Relaxed point defects in CuScSi2O6 (C2/c)

Each is one defect in a periodic cell, named by the atoms that it adds and removes. Nearby atoms may have rearranged, and its site needn't be the most stable one. Unless it was free, the lattice is the bulk crystal's, which may come from another functional.

One Sc vacancy (Cu8O48Sc7Si16, charge -3), loosely relaxed in r2SCAN:
79
Lattice="-9.8037 0 0.0164 -3.7306 0 9.9375 -1.8653 9.2707 4.9687" pbc="T T T"
O -6.288 0.194 0.195
O -8.821 0.599 0.784
Si -3.433 0.721 1.145
Si -7.302 0.718 1.351
O -1.914 0.601 1.712
O -6.796 2.204 1.764
O -4.447 0.196 2.301
O -2.357 4.286 2.603
O -9.802 2.455 3.143
O -4.865 4.023 3.238
Si -9.305 3.921 3.587
Cu -6.376 2.273 3.667
Sc -6.328 5.642 3.725
Sc -1.451 0.917 3.79
Si -3.339 3.831 3.815
O -2.92 2.335 4.197
O -7.793 4.036 4.235
O -7.722 7.057 4.287
O -10.28 4.419 4.798
O -3.265 4.787 5.138
O -8.124 0.181 5.19
O -10.521 0.997 5.649
O -5.965 2.204 5.568
O -5.761 5.245 5.714
O -10.712 6.843 5.717
Si -5.356 0.788 6.086
Si -10.23 5.359 6.123
Cu -2.331 2.04 6.209
Sc -7.233 3.663 6.218
Cu -7.233 7.034 6.217
Sc -2.332 8.273 6.209
Si -9.109 0.786 6.348
Si -4.236 5.358 6.314
O -8.704 5.246 6.722
O -3.753 6.842 6.719
O -3.944 0.998 6.784
O -8.5 2.202 6.866
O -6.342 0.183 7.244
O -11.201 4.788 7.298
O -4.185 4.419 7.639
O -9.083 9.054 7.652
O -6.744 7.06 8.146
O -11.546 2.336 8.239
O -6.672 4.035 8.199
O -11.572 8.676 8.202
Sc -13.014 0.915 8.642
Si -11.126 3.832 8.621
Si -6.162 8.518 8.608
Sc -8.135 5.642 8.71
Cu -3.316 6.997 8.732
Cu -8.091 2.273 8.766
Si -5.161 3.92 8.849
Si -10.081 8.52 8.831
O -4.639 8.634 9.064
O -9.601 4.024 9.197
O -9.534 7.049 9.231
O -4.663 2.454 9.293
O -12.108 4.287 9.833
O -7.152 9.058 9.782
O -5.161 4.939 10.119
O -12.296 6.852 10.481
O -7.67 2.206 10.67
O -7.67 5.191 10.672
Si -12.035 5.409 11.032
Cu -13.998 2.4 11.195
Sc -9.098 3.625 11.186
Cu -9.1 6.938 11.186
Si -6.162 5.408 11.342
O -10.526 5.192 11.701
O -5.9 6.85 11.893
O -13.035 4.94 12.255
O -11.046 9.056 12.588
O -8.663 7.051 13.14
O -13.558 8.631 13.306
Si -8.115 8.522 13.539
Cu -14.886 6.992 13.645
Si -12.036 8.515 13.763
O -6.625 8.677 14.169
O -9.113 9.057 14.718

One Sc vacancy (Cu8O48Sc7Si16, charge -2, atomic moments summing to 1 μB), relaxed in r2SCAN:
79
Lattice="-9.8037 0 0.0164 -3.7306 0 9.9375 -1.8653 9.2707 4.9687" pbc="T T T"
O -6.303 0.2 0.192
O -8.834 0.608 0.795
Si -3.428 0.723 1.138
Si -7.307 0.72 1.359
O -1.901 0.61 1.701
O -6.804 2.206 1.767
O -4.431 0.201 2.305
O -2.352 4.295 2.617
O -9.799 2.444 3.144
O -4.861 4.013 3.243
Si -9.299 3.91 3.592
Cu -6.379 2.274 3.668
Sc -6.325 5.642 3.728
Sc -1.432 0.925 3.766
Si -3.339 3.833 3.824
O -2.897 2.34 4.227
O -7.793 4.037 4.237
O -7.725 7.06 4.284
O -10.286 4.425 4.789
O -3.26 4.803 5.14
O -8.146 0.184 5.186
O -10.534 1.041 5.641
O -5.961 2.212 5.567
O -5.755 5.26 5.719
O -10.734 6.838 5.671
Si -5.345 0.803 6.087
Si -10.232 5.365 6.116
Cu -2.331 2.074 6.21
Sc -7.233 3.666 6.217
Cu -7.233 7.036 6.217
Sc -2.331 8.284 6.207
Si -9.12 0.803 6.345
Si -4.234 5.365 6.321
O -8.711 5.26 6.716
O -3.931 1.04 6.792
O -3.73 6.837 6.767
O -8.503 2.211 6.866
O -6.32 0.185 7.246
O -11.206 4.802 7.295
O -4.181 4.424 7.647
O -9.1 9.047 7.654
O -6.741 7.059 8.149
O -11.57 2.342 8.21
O -6.674 4.036 8.198
O -11.593 8.627 8.21
Si -11.128 3.835 8.613
Si -6.154 8.515 8.605
Sc -13.033 0.924 8.667
Sc -8.14 5.642 8.708
Cu -8.09 2.274 8.766
Si -5.167 3.908 8.843
Cu -3.395 6.981 8.807
Si -10.091 8.51 8.837
O -4.616 8.604 9.049
O -9.606 4.014 9.193
O -9.544 7.041 9.24
O -4.667 2.442 9.292
O -12.116 4.299 9.818
O -7.119 9.067 9.791
O -5.151 4.922 10.118
O -12.328 6.844 10.503
O -7.663 2.208 10.667
O -7.668 5.191 10.673
Si -12.037 5.396 11.043
Cu -13.998 2.402 11.194
Sc -9.099 3.618 11.187
Cu -9.099 6.931 11.186
Si -6.16 5.393 11.332
O -10.53 5.192 11.701
O -5.867 6.839 11.872
O -13.047 4.924 12.256
O -11.076 9.068 12.579
O -8.653 7.043 13.131
O -13.577 8.61 13.319
Si -8.106 8.512 13.533
Cu -14.797 6.985 13.57
Si -12.04 8.516 13.766
O -6.604 8.63 14.16
O -9.096 9.049 14.717

One Si vacancy (Cu8O48Sc8Si15, charge -4), loosely relaxed in r2SCAN:
79
Lattice="-9.8037 0 0.0164 -3.7306 0 9.9375 -1.8653 9.2707 4.9687" pbc="T T T"
O -9.062 0.44 0.627
Si -3.413 0.789 1.129
Cu -7.689 1.341 1.359
O -1.909 0.588 1.728
O -6.605 2.5 2.196
O -2.349 4.563 2.808
O -4.86 4.204 3.338
O -9.702 2.349 3.452
Sc -11.163 1.04 3.646
Si -9.301 3.858 3.73
Sc -6.384 5.715 3.834
Si -3.37 3.954 3.912
Cu -6.278 2.222 3.977
O -2.854 2.444 4.232
O -7.819 4.172 4.339
O -7.722 7.245 4.329
O -5.289 0.014 4.653
O -8.105 0.223 4.936
O -10.316 4.364 4.914
O -3.319 4.794 5.309
O -10.658 0.59 5.623
O -10.775 6.807 5.622
O -5.741 2.304 5.836
O -5.848 5.299 5.795
Si -9.104 0.684 6.116
Si -5.232 0.783 6.082
Cu -2.339 2.399 6.136
Cu -8.307 7.805 6.082
Sc -2.344 8.315 6.143
Si -10.243 5.393 6.168
Sc -7.255 3.684 6.276
Si -4.35 5.417 6.417
O -8.634 2.17 6.568
O -3.736 0.59 6.669
O -8.733 5.272 6.78
O -3.833 6.894 6.773
O -6.276 0.099 7.112
O -6.246 9.183 7.09
O -11.22 4.982 7.409
O -9.025 8.685 7.542
O -4.318 4.514 7.76
O -11.726 2.521 8.047
O -11.626 8.543 8.186
O -6.82 3.993 8.267
Cu -9.068 2.066 8.488
O -6.66 6.953 8.516
Si -11.183 3.92 8.644
Si -6.209 8.485 8.551
Cu -3.301 6.935 8.71
Si -10.065 8.393 8.693
Sc -13.064 1.019 8.765
Si -5.302 3.765 8.838
Sc -8.159 5.668 8.766
O -4.838 2.253 8.934
O -4.695 8.703 9.149
O -9.654 3.975 9.238
O -9.7 6.935 9.344
O -7.154 0.064 9.608
O -9.806 0.688 9.596
O -12.154 4.352 9.864
O -5.197 4.584 10.242
O -12.676 6.773 10.649
O -7.652 5.304 10.757
O -7.568 2.32 11.013
Sc -4.185 8.288 11.126
Si -12.144 5.334 11.158
Sc -9.089 3.615 11.281
Si -6.129 5.35 11.324
Cu -9.216 6.958 11.257
O -5.57 6.839 11.633
O -10.644 5.354 11.778
O -13.13 4.788 12.33
O -10.899 8.825 12.264
O -13.419 8.672 13.073
O -8.7 7.092 13.202
Si -8.111 8.565 13.489
Cu -14.863 6.997 13.61
Si -11.861 8.693 13.612
O -6.595 8.534 14.037

One Si vacancy (Cu8O48Sc8Si15, charge -3, atomic moments summing to 1 μB), loosely relaxed in r2SCAN:
79
Lattice="-9.8037 0 0.0164 -3.7306 0 9.9375 -1.8653 9.2707 4.9687" pbc="T T T"
O -9.035 0.47 0.598
Si -3.413 0.792 1.114
Cu -7.394 1.037 1.217
O -1.909 0.605 1.71
O -6.574 2.392 2.098
O -2.36 4.559 2.818
O -9.688 2.345 3.423
O -4.87 4.165 3.358
Sc -1.362 1.048 3.627
Si -9.293 3.849 3.733
Sc -6.379 5.727 3.847
Cu -6.285 2.316 3.911
Si -3.365 3.949 3.935
O -2.846 2.444 4.255
O -7.789 4.118 4.329
O -7.733 7.252 4.34
O -5.309 0.034 4.62
O -8.115 0.242 4.947
O -10.297 4.356 4.925
O -3.32 4.808 5.316
O -10.661 0.604 5.628
O -10.78 6.81 5.633
O -5.772 2.315 5.798
O -5.85 5.312 5.802
Si -9.112 0.705 6.131
Si -5.258 0.795 6.051
Cu -8.316 7.671 6.136
Sc -2.343 8.33 6.139
Cu -2.326 2.368 6.166
Si -10.253 5.39 6.175
Sc -7.262 3.694 6.299
Si -4.348 5.433 6.426
O -3.759 0.596 6.641
O -8.639 2.182 6.606
O -8.732 5.307 6.781
O -3.825 6.91 6.775
O -6.287 0.109 7.098
O -6.258 9.202 7.077
O -11.219 4.967 7.418
O -9.046 8.687 7.532
O -4.316 4.531 7.772
O -11.727 2.499 8.091
O -11.628 8.568 8.179
O -6.826 4.012 8.279
O -6.676 6.969 8.498
Si -6.213 8.499 8.539
Cu -9.001 2.095 8.553
Sc -3.319 1.015 8.7
Si -11.188 3.913 8.657
Cu -3.298 6.937 8.715
Si -10.081 8.409 8.709
Si -5.304 3.784 8.845
Sc -8.156 5.681 8.778
O -4.858 2.264 8.924
O -4.7 8.708 9.14
O -9.658 3.967 9.262
O -9.701 6.954 9.348
O -7.186 0.064 9.593
O -9.866 0.714 9.611
O -12.15 4.322 9.894
O -5.195 4.588 10.256
O -12.658 6.774 10.651
O -7.651 5.314 10.769
O -7.589 2.322 10.966
Sc -4.19 8.286 11.114
Si -12.137 5.334 11.167
Sc -9.048 3.655 11.29
Si -6.126 5.354 11.339
Cu -9.23 6.962 11.256
O -5.566 6.842 11.648
O -10.63 5.325 11.789
O -10.913 8.874 12.309
O -13.117 4.806 12.352
O -13.439 8.674 13.076
O -8.707 7.095 13.188
Si -8.129 8.575 13.475
Cu -14.879 6.986 13.624
Si -11.894 8.69 13.626
O -6.615 8.557 14.041

One interstitial O atom (Cu8O49Sc8Si16, charge -2), loosely relaxed in r2SCAN:
81
Lattice="-9.8037 0 0.0164 -3.7306 0 9.9375 -1.8653 9.2707 4.9687" pbc="T T T"
O -6.301 0.277 0.16
O -8.801 0.625 0.758
Si -3.403 0.72 1.247
Si -7.288 0.765 1.358
O -1.904 0.558 1.833
O -6.783 2.244 1.79
O -4.447 0.178 2.362
O -2.372 4.424 2.605
O -9.941 2.458 2.84
O -4.847 4.039 3.247
Cu -6.293 2.339 3.717
Sc -6.345 5.678 3.744
Cu -11.119 6.892 3.724
Sc -11.088 1.113 3.794
Si -9.259 3.671 3.75
Si -3.319 3.931 3.823
O -7.681 4.109 4.162
O -2.805 2.466 4.287
O -7.719 7.124 4.28
O -10.315 4.617 4.649
O -9.136 2.454 5.097
O -3.259 4.933 5.105
O -8.123 0.143 5.248
O -5.844 2.202 5.643
O -5.763 5.383 5.697
O -10.725 0.606 5.766
O -10.716 6.911 5.752
Si -5.313 0.749 6.114
Sc -7.472 3.469 6.147
Si -10.244 5.396 6.062
Cu -2.335 2.327 6.215
Cu -7.236 6.957 6.216
Si -9.153 0.998 6.25
Si -4.257 5.441 6.291
Sc -12.107 8.309 6.281
O -3.783 0.648 6.698
O -8.73 5.233 6.664
O -3.713 6.88 6.796
O -6.251 0.245 7.334
O -8.453 2.101 7.263
O -11.205 4.812 7.251
O -4.204 4.433 7.565
O -9.096 9.087 7.65
O -6.746 4.068 8.109
O -11.645 2.403 8.172
O -6.747 7.024 8.168
O -11.581 8.691 8.267
Si -11.139 3.886 8.591
Si -6.232 8.484 8.635
Sc -3.275 0.999 8.696
Si -5.247 3.92 8.698
Sc -8.184 5.609 8.651
Cu -13.042 6.933 8.747
Si -10.059 8.547 8.859
Cu -8.036 2.149 9.04
O -4.759 2.42 9.091
O -9.634 4.041 9.201
O -9.575 7.042 9.207
O -4.717 8.612 9.218
O -12.132 4.395 9.773
O -7.23 9.003 9.811
O -5.167 4.853 10.041
O -7.652 5.281 10.653
O -12.604 6.792 10.675
O -7.59 2.247 10.873
Cu -4.283 2.51 10.942
Si -12.086 5.316 11.129
Sc -9.099 3.674 11.198
Si -6.13 5.393 11.248
Cu -9.151 7.023 11.194
Sc -13.944 8.266 11.2
O -10.524 5.28 11.651
O -5.606 6.854 11.696
O -12.997 4.748 12.31
O -11.056 9.083 12.503
O -8.612 7.086 13.132
O -13.519 8.649 13.218
Si -8.093 8.543 13.592
Si -11.949 8.592 13.733
O -6.578 8.648 14.203
O -9.067 9.081 14.795

One interstitial Cu atom (Cu9O48Sc8Si16, charge +1), loosely relaxed in r2SCAN:
81
Lattice="-9.8037 0 0.0164 -3.7306 0 9.9375 -1.8653 9.2707 4.9687" pbc="T T T"
O -8.809 0.591 0.759
Si -3.452 0.722 1.143
Si -7.282 0.721 1.348
O -1.915 0.557 1.698
O -6.794 2.195 1.815
O -4.441 0.216 2.335
O -2.302 4.635 2.684
O -9.752 2.406 3.157
O -4.856 4.068 3.198
Sc -11.143 0.951 3.648
Cu -6.338 2.264 3.726
Si -9.291 3.87 3.66
Si -3.326 3.969 3.733
Sc -6.328 5.641 3.75
O -2.797 2.439 3.863
O -7.784 4.009 4.266
O -7.755 7.038 4.321
O -10.297 4.216 4.949
O -8.118 0.197 5.106
O -3.258 4.715 5.173
Cu -3.29 1.929 5.551
O -5.892 2.148 5.645
O -10.725 6.794 5.593
O -10.623 0.614 5.679
O -5.771 5.201 5.724
Si -5.445 0.658 6.114
Si -10.231 5.369 6.149
Sc -7.235 3.629 6.237
Cu -7.218 6.983 6.221
Sc -2.334 8.212 6.169
Si -9.096 0.654 6.313
Cu -10.908 2.637 6.293
Si -4.25 5.313 6.325
O -8.709 5.231 6.723
O -3.735 6.793 6.734
O -3.908 0.659 6.768
O -8.663 2.155 6.779
O -6.408 0.172 7.307
O -11.227 4.932 7.375
O -4.199 4.35 7.631
O -9.077 8.979 7.591
O -6.714 7.016 8.138
O -11.605 2.43 8.2
O -6.715 3.981 8.22
O -11.589 8.607 8.18
Si -6.236 8.496 8.588
Sc -13.053 1.043 8.742
Cu -8.162 2.28 8.717
Si -11.168 3.92 8.669
Sc -8.162 5.639 8.7
Cu -3.26 6.89 8.673
Si -5.195 3.882 8.828
Si -10.068 8.479 8.779
O -9.633 4.03 9.221
O -9.594 7.011 9.249
O -4.716 8.662 9.187
O -4.693 2.412 9.291
O -7.241 8.954 9.794
O -12.174 4.373 9.858
O -10.03 0.253 10.075
O -5.129 4.899 10.096
O -7.673 2.205 10.645
O -12.595 6.842 10.635
O -7.647 5.267 10.674
Si -12.112 5.379 11.136
Cu -13.99 2.352 11.201
Sc -9.109 3.602 11.183
Si -6.131 5.476 11.24
Cu -9.123 6.9 11.202
Sc -13.962 8.253 11.174
O -5.659 6.972 11.63
O -10.588 5.258 11.712
O -13.101 4.922 12.357
O -10.97 8.939 12.562
O -8.603 6.997 13.147
O -13.484 8.659 13.163
Cu -5.16 6.963 13.604
Si -8.137 8.481 13.586
Si -11.968 8.507 13.779
O -6.603 8.638 14.138
O -9.131 9.001 14.76

One interstitial Sc atom (Cu8O48Sc9Si16, charge +3), loosely relaxed in r2SCAN:
81
Lattice="-9.8037 0 0.0164 -3.7306 0 9.9375 -1.8653 9.2707 4.9687" pbc="T T T"
O -8.825 0.63 0.799
Si -3.471 0.761 1.124
Si -7.28 0.742 1.378
O -1.938 0.632 1.715
O -6.813 2.213 1.846
O -4.453 0.258 2.321
O -2.352 4.49 2.671
O -9.874 2.433 3.155
O -4.912 4.043 3.186
Si -9.329 3.879 3.61
Sc -1.419 0.974 3.685
Si -3.399 3.907 3.734
Sc -6.392 5.695 3.676
Cu -6.335 2.378 3.794
O -7.818 3.962 4.236
O -2.926 2.431 4.269
O -7.8 7.057 4.325
O -10.322 4.312 4.904
O -8.125 0.216 5.103
O -3.407 4.676 5.22
O -10.748 6.881 5.582
O -10.656 0.682 5.719
O -5.881 5.304 5.688
O -5.614 2.296 5.752
Si -5.364 0.705 6.106
Si -10.234 5.46 6.12
Cu -10.575 2.745 6.154
Sc -7.27 3.682 6.217
Cu -7.303 7.075 6.242
Sc -2.354 8.278 6.214
Si -9.103 0.643 6.311
Sc -3.411 2.765 6.3
Si -4.399 5.474 6.298
O -3.799 0.742 6.691
O -8.729 5.261 6.708
O -3.81 6.889 6.721
O -8.63 2.151 6.766
O -6.339 0.221 7.283
O -11.274 4.997 7.308
O -4.279 4.364 7.534
O -9.094 8.968 7.59
O -11.805 2.552 7.913
O -6.745 7.058 8.145
O -6.75 4.018 8.2
O -11.627 8.641 8.211
Si -11.223 3.963 8.584
Si -6.255 8.54 8.574
Cu -8.163 2.295 8.711
Sc -8.179 5.676 8.702
Cu -3.289 6.973 8.657
Sc -13.085 0.9 8.807
Si -5.25 3.885 8.821
Si -10.09 8.488 8.783
O -9.7 3.971 9.143
O -4.67 2.414 9.155
O -4.737 8.675 9.193
O -9.634 7.012 9.251
O -12.226 4.366 9.787
O -7.251 9.056 9.764
O -10.062 0.304 10.061
O -5.15 4.87 10.099
O -7.683 2.247 10.634
O -12.616 6.848 10.6
O -7.674 5.263 10.673
Cu -4.217 2.303 11.117
Sc -9.166 3.609 11.137
Si -12.145 5.373 11.076
Cu -9.132 6.912 11.194
Sc -13.982 8.231 11.169
Si -6.159 5.423 11.261
O -10.619 5.254 11.651
O -5.659 6.908 11.682
O -13.121 4.921 12.307
O -10.971 8.94 12.562
O -8.621 7.031 13.135
O -13.499 8.687 13.159
Cu -5.151 6.932 13.6
Si -8.146 8.517 13.565
Si -11.983 8.533 13.78
O -6.608 8.668 14.142
O -9.131 9.046 14.738

One interstitial Sc atom (Cu8O48Sc9Si16, charge +2, atomic moments summing to 0.8 μB), loosely relaxed in r2SCAN:
81
Lattice="-9.8037 0 0.0164 -3.7306 0 9.9375 -1.8653 9.2707 4.9687" pbc="T T T"
O -8.856 0.627 0.823
Si -3.483 0.767 1.157
Si -7.316 0.748 1.389
O -1.958 0.636 1.755
O -6.837 2.228 1.834
O -4.476 0.244 2.335
O -2.376 4.445 2.616
O -9.862 2.484 3.165
O -4.934 4.084 3.17
Si -9.324 3.958 3.558
Sc -1.414 1.021 3.729
Si -3.423 3.883 3.701
Sc -6.389 5.705 3.683
Cu -6.364 2.299 3.753
O -2.985 2.387 4.168
O -7.824 4.031 4.206
O -7.818 7.045 4.356
O -10.326 4.558 4.727
O -8.131 0.137 5.149
O -3.381 4.665 5.177
O -10.66 0.557 5.735
O -5.768 2.263 5.651
O -5.866 5.284 5.684
O -10.772 6.928 5.71
Cu -10.296 2.825 6.037
Si -5.351 0.757 6.106
Si -10.253 5.464 6.102
Sc -7.255 3.647 6.175
Sc -2.403 8.293 6.247
Si -9.123 0.586 6.336
Sc -3.027 2.781 6.285
Si -4.375 5.404 6.288
Cu -7.304 7.061 6.26
O -3.793 0.818 6.696
O -8.757 5.235 6.704
O -3.809 6.831 6.727
O -8.602 2.092 6.777
O -11.295 4.805 7.221
O -6.308 0.258 7.307
O -4.251 4.299 7.521
O -9.105 9.004 7.624
O -11.811 2.445 8.168
O -6.747 4 8.166
O -6.751 7.057 8.152
O -11.639 8.663 8.225
Si -11.203 3.898 8.604
Cu -3.304 6.971 8.644
Si -6.256 8.536 8.598
Cu -8.142 2.288 8.733
Sc -8.172 5.656 8.677
Sc -3.318 0.927 8.809
Si -5.246 3.872 8.798
Si -10.109 8.47 8.787
O -9.677 3.973 9.142
O -4.73 2.409 9.239
O -9.651 6.979 9.201
O -4.734 8.667 9.195
O -12.199 4.452 9.744
O -7.226 9.019 9.817
O -5.171 4.911 10.042
O -10.086 0.285 10.093
O -12.597 6.905 10.587
O -7.702 2.252 10.669
O -7.68 5.28 10.656
Si -12.117 5.431 11.035
Sc -9.173 3.627 11.145
Cu -4.251 2.362 11.162
Si -6.158 5.422 11.243
Cu -9.114 6.923 11.17
Sc -4.194 8.245 11.165
O -10.605 5.296 11.639
O -5.653 6.89 11.706
O -13.118 4.938 12.214
O -10.976 8.928 12.62
O -8.646 7.065 13.126
O -13.524 8.656 13.186
Si -8.154 8.539 13.571
Cu -5.164 6.961 13.656
Si -12.012 8.518 13.813
O -6.623 8.646 14.166
O -9.132 9.068 14.756

O in place of one Cu atom (Cu7O49Sc8Si16, charge -1), loosely relaxed in r2SCAN:
80
Lattice="-9.8037 0 0.0164 -3.7306 0 9.9375 -1.8653 9.2707 4.9687" pbc="T T T"
O -6.296 0.25 0.204
O -8.811 0.581 0.766
Si -3.392 0.775 1.149
Si -7.317 0.747 1.38
O -1.885 0.645 1.749
O -6.8 2.222 1.82
O -4.394 0.265 2.33
O -2.346 4.391 2.665
O -4.846 3.992 3.268
O -9.65 2.302 3.491
Sc -11.141 1.039 3.732
Si -9.25 3.828 3.685
Cu -6.322 2.288 3.76
Sc -6.306 5.643 3.771
Cu -11.183 6.933 3.771
Si -3.32 3.881 3.861
O -2.814 2.408 4.296
O -7.73 4.058 4.279
O -7.728 7.068 4.3
O -10.25 4.463 4.809
O -8.163 0.216 5.179
O -3.263 4.859 5.16
O -5.821 2.214 5.7
O -5.76 5.272 5.749
O -10.709 6.882 5.71
O -10.678 0.602 5.755
Si -5.298 0.739 6.12
Si -10.2 5.406 6.125
Cu -12.127 2.323 6.234
Cu -7.228 6.989 6.221
Si -9.16 0.754 6.346
Sc -7.218 3.649 6.255
Sc -12.134 8.303 6.253
Si -4.241 5.369 6.361
O -3.781 0.606 6.722
O -8.685 5.289 6.737
O -8.638 2.225 6.791
O -3.731 6.838 6.807
O -6.302 0.132 7.248
O -11.178 4.862 7.307
O -4.202 4.357 7.633
O -9.102 9.048 7.656
O -11.611 2.4 8.149
O -6.748 7.087 8.142
O -6.732 4.124 8.217
O -11.607 8.612 8.246
Si -11.111 3.875 8.596
Si -6.215 8.548 8.588
Sc -3.288 1.036 8.737
O -5.302 2.093 8.712
Cu -8.081 2.307 8.699
Sc -8.141 5.666 8.723
Si -5.196 3.849 8.833
Cu -13.064 6.917 8.772
Si -10.087 8.524 8.842
O -9.593 3.985 9.209
O -4.705 8.625 9.208
O -9.582 7.052 9.286
O -4.193 2.682 9.671
O -12.083 4.417 9.776
O -7.21 9.073 9.761
O -5.205 4.919 10.081
O -7.653 2.246 10.649
O -7.675 5.284 10.739
O -12.602 6.809 10.722
Si -12.084 5.324 11.117
Sc -9.103 3.623 11.215
Cu -9.111 6.975 11.229
Sc -14.001 8.264 11.218
Si -6.137 5.383 11.314
O -10.559 5.246 11.721
O -5.622 6.851 11.773
O -13.057 4.705 12.255
O -10.965 9.064 12.629
O -8.61 7.031 13.173
O -13.478 8.667 13.208
Si -8.097 8.513 13.574
Si -11.961 8.549 13.809
O -6.58 8.626 14.173
O -9.075 9.068 14.751

O in place of one Cu atom (Cu7O49Sc8Si16, charge -3), loosely relaxed in r2SCAN:
80
Lattice="-9.8037 0 0.0164 -3.7306 0 9.9375 -1.8653 9.2707 4.9687" pbc="T T T"
O -8.834 0.643 0.702
Si -3.361 0.735 1.228
Si -7.33 0.774 1.304
O -6.785 2.24 1.732
O -1.873 0.594 1.823
O -4.425 0.186 2.324
O -2.398 4.42 2.589
O -9.896 2.598 2.684
O -4.866 4.005 3.208
Si -9.28 3.773 3.609
Sc -10.882 1.283 3.705
Cu -6.322 2.309 3.673
Sc -6.367 5.662 3.695
Si -3.336 3.9 3.794
O -7.71 4.095 4.104
O -2.788 2.444 4.241
O -7.737 7.116 4.232
O -10.331 4.585 4.626
O -9.187 2.329 5.002
O -3.287 4.896 5.08
O -8.13 0.056 5.243
O -5.878 2.171 5.599
O -5.788 5.355 5.64
O -10.764 0.569 5.704
O -10.731 6.906 5.712
Si -10.271 5.391 6.023
Si -5.334 0.718 6.066
Sc -7.513 3.433 6.08
Cu -7.28 6.96 6.144
Si -9.193 0.957 6.183
Cu -2.354 2.288 6.172
Sc -12.124 8.349 6.235
Si -4.288 5.437 6.251
O -3.804 0.602 6.633
O -8.757 5.194 6.613
O -3.749 6.902 6.684
O -8.491 2.075 7.201
O -11.232 4.819 7.219
O -6.275 0.189 7.274
O -4.232 4.485 7.56
O -9.108 9.107 7.608
O -6.767 4.052 8.04
O -11.675 2.402 8.121
O -6.826 7.022 8.07
O -11.568 8.712 8.214
Si -5.266 3.834 8.647
Si -11.174 3.88 8.551
Sc -8.194 5.565 8.593
Cu -3.266 6.996 8.616
Si -6.269 8.455 8.573
Sc -3.343 1.022 8.662
Si -10.057 8.527 8.813
O -4.832 2.313 8.86
Cu -8.034 2.108 8.98
O -9.58 7.014 9.126
O -9.66 4.022 9.152
O -4.779 8.468 9.178
O -12.15 4.378 9.75
O -7.268 8.991 9.745
O -5.182 4.705 10.025
O -10.068 0.261 10.053
O -12.555 6.835 10.549
O -7.652 5.255 10.598
O -7.596 2.24 10.818
Sc -9.099 3.656 11.142
Si -12.085 5.366 11.053
Cu -9.161 7.014 11.148
Sc -13.962 8.257 11.122
Si -6.118 5.329 11.193
O -10.522 5.28 11.589
O -5.594 6.798 11.614
O -12.995 4.966 12.304
O -11.086 9.069 12.464
O -8.638 7.067 13.113
O -13.547 8.624 13.165
Cu -14.868 6.896 13.6
Si -8.103 8.523 13.559
Si -11.99 8.58 13.686
O -6.58 8.606 14.142
O -9.045 9.093 14.77

O in place of one Sc atom (Cu8O49Sc7Si16, charge -3), loosely relaxed in r2SCAN:
80
Lattice="-9.8037 0 0.0164 -3.7306 0 9.9375 -1.8653 9.2707 4.9687" pbc="T T T"
O -6.313 0.181 0.275
O -8.887 0.655 0.876
Si -3.38 0.729 1.092
Si -7.351 0.729 1.399
O -1.844 0.665 1.616
O -6.835 2.2 1.808
O -4.415 0.168 2.212
O -2.338 4.428 2.654
O -9.811 2.576 3.14
O -4.849 4.023 3.224
Si -9.313 4.046 3.595
Sc -1.406 1.088 3.659
Cu -6.386 2.274 3.69
Sc -6.322 5.6 3.748
Si -3.338 3.791 3.791
O -2.964 2.249 3.92
O -7.819 4.055 4.263
O -7.738 7.056 4.292
O -10.296 4.623 4.742
O -8.209 0.167 5.223
O -3.27 4.585 5.199
O -10.566 1.16 5.625
O -5.95 2.205 5.567
O -5.766 5.182 5.697
O -10.641 6.916 6.04
Si -5.272 0.825 6.068
Cu -12.101 0.123 6.233
Sc -7.226 3.661 6.217
Si -10.23 5.386 6.174
Cu -7.248 6.997 6.213
Sc -2.332 8.212 6.204
Si -4.229 5.366 6.254
Si -9.172 0.841 6.362
O -3.802 6.892 6.351
O -8.698 5.189 6.738
O -3.884 1.129 6.82
O -8.494 2.215 6.871
O -6.248 0.149 7.195
O -11.203 4.643 7.244
O -4.18 4.637 7.704
O -9.138 9.102 7.719
O -6.745 7.049 8.132
O -6.657 4.061 8.18
O -11.638 8.545 8.287
O -11.538 2.308 8.53
Si -6.109 8.497 8.509
Si -11.147 3.845 8.65
Sc -8.152 5.605 8.698
Sc -13.069 1.114 8.784
Cu -8.08 2.28 8.752
O -4.525 8.583 8.767
Si -5.165 4.061 8.851
Si -10.108 8.488 8.867
O -9.63 4.041 9.215
O -9.446 7.063 9.232
O -4.663 2.591 9.304
Cu -12.993 7.597 9.688
O -12.141 4.524 9.768
O -6.952 9.124 9.753
O -5.226 5.042 10.147
O -7.638 2.202 10.632
O -7.743 4.998 10.604
O -11.621 6.947 10.734
Si -11.886 5.422 11.103
Cu -4.202 2.505 11.181
Sc -9.103 3.537 11.185
Cu -9.202 6.995 11.201
O -4.228 7.456 11.158
Si -6.329 5.394 11.304
O -10.477 4.977 11.783
O -6.573 6.894 11.762
O -12.996 5.035 12.24
O -11.207 9.147 12.622
Cu -5.178 7.588 12.703
O -8.791 7.072 13.137
Si -8.083 8.48 13.493
O -13.646 8.637 13.546
Si -12.071 8.516 13.849
O -6.556 8.555 14.086
O -9.048 9.114 14.64
